Relaxed surfaces of SiGe2Co9 (Immm)

Miller indices refer to the conventional cell with roughly a = 4.0 Å, b = 5.6 Å, c = 11.9 Å. A slab's termination, or an adsorbate's site, needn't be the most stable one. Unless it was free, the lattice is the bulk crystal's, which may come from another functional.

A (001) slab (18 Co, 4 Ge and 2 Si atoms, net moment 25 μB), relaxed in RPBE:
24
Lattice="4.0283 0 0 0 5.7132 0 0 0 24.1066" pbc="T T F"
Ge 0 0 6.867
Co 2.014 1.485 7.14
Co 0 2.857 7.067
Co 2.014 4.228 7.14
Co 2.014 0 8.983
Co 0 1.445 9.044
Co 0 4.268 9.044
Si 2.014 2.857 9.059
Co 2.014 1.442 11.012
Co 0 2.857 11.037
Co 2.014 4.271 11.012
Ge 0 0 11.058
Ge 2.014 2.857 13.048
Co 2.014 0 13.07
Co 0 1.415 13.095
Co 0 4.298 13.095
Si 0 0 15.047
Co 2.014 1.411 15.063
Co 0 2.857 15.124
Co 2.014 4.302 15.063
Co 2.014 0 17.04
Co 0 1.372 16.967
Co 0 4.341 16.967
Ge 2.014 2.857 17.24

A (001) slab with O added as an adsorbate (36 Co, 8 Ge, 1 O and 4 Si atoms, net moment 49.5 μB), relaxed in RPBE with the first 24 atoms held:
49
Lattice="4.0283 5.7132 0 -4.0283 5.7132 0 0 0 24.1066" pbc="T T F"
Ge 0 0 5.617
Ge 0 5.713 5.617
Co 0 2.857 5.817
Co 0 8.57 5.817
Co -2.014 4.228 5.89
Co 2.014 4.228 5.89
Co -2.014 7.198 5.89
Co 2.014 7.198 5.89
Co -2.014 5.713 7.733
Co 2.014 5.713 7.733
Co 0 1.445 7.794
Si -2.014 2.857 7.809
Si 2.014 2.857 7.809
Co 0 4.268 7.794
Co 0 7.159 7.794
Co 0 9.981 7.794
Ge 0 0 9.808
Co 0 2.857 9.787
Co -2.014 4.271 9.762
Co 2.014 4.271 9.762
Ge 0 5.713 9.808
Co -2.014 7.155 9.762
Co 2.014 7.155 9.762
Co 0 8.57 9.787
Co 0.006 1.419 11.829
Ge -2.005 2.87 11.814
Co -2.007 5.713 11.826
Co 2.022 5.713 11.796
Ge -2.005 8.557 11.814
Co 0.006 10.007 11.829
Co 0.014 4.303 11.857
Co 0.014 7.123 11.857
Co -2.024 4.329 13.849
Co 2.04 4.325 13.803
Si -4.027 5.713 13.757
Si -0.001 5.713 13.814
Co -2.024 7.097 13.849
Co 2.04 7.101 13.803
Co 0.008 2.85 13.862
Co 0.008 8.576 13.862
Co 0.011 1.294 15.738
Co 0.025 4.292 15.705
Co 0.025 7.134 15.705
Co 0.011 10.133 15.738
Co 1.938 5.713 15.805
Ge -1.968 2.805 15.933
Co -1.901 5.713 15.924
Ge -1.968 8.622 15.933
O -3.425 5.713 16.999

A (001) slab (36 Co, 8 Ge and 4 Si atoms, net moment 50.1 μB), relaxed in RPBE with the first 24 atoms held:
48
Lattice="4.0283 5.7132 0 -4.0283 5.7132 0 0 0 24.1066" pbc="T T F"
Ge 0 0 5.617
Ge 0 5.713 5.617
Co 0 2.857 5.817
Co 0 8.57 5.817
Co -2.014 4.228 5.89
Co 2.014 4.228 5.89
Co -2.014 7.198 5.89
Co 2.014 7.198 5.89
Co -2.014 5.713 7.733
Co 2.014 5.713 7.733
Co 0 1.445 7.794
Si -2.014 2.857 7.809
Si 2.014 2.857 7.809
Co 0 4.268 7.794
Co 0 7.159 7.794
Co 0 9.981 7.794
Ge 0 0 9.808
Co 0 2.857 9.787
Co -2.014 4.271 9.762
Co 2.014 4.271 9.762
Ge 0 5.713 9.808
Co -2.014 7.155 9.762
Co 2.014 7.155 9.762
Co 0 8.57 9.787
Co 0.007 1.413 11.845
Ge -2.007 2.857 11.797
Co 0.007 4.301 11.845
Co -2.008 5.713 11.82
Co 2.021 5.713 11.82
Co 0.007 7.126 11.845
Ge -2.007 8.57 11.797
Co 0.007 10.013 11.845
Co -2.009 4.302 13.812
Co 2.022 4.302 13.812
Si -4.022 5.713 13.801
Si 0.006 5.713 13.801
Co -2.009 7.125 13.812
Co 2.022 7.125 13.812
Co 0.006 2.858 13.873
Co 0.006 8.568 13.873
Co 0.008 1.373 15.719
Co 0.009 4.34 15.719
Co 0.009 7.086 15.719
Co 0.008 10.053 15.719
Co -2.006 5.713 15.788
Co 2.023 5.713 15.787
Ge -2.006 2.857 15.99
Ge -2.006 8.569 15.99
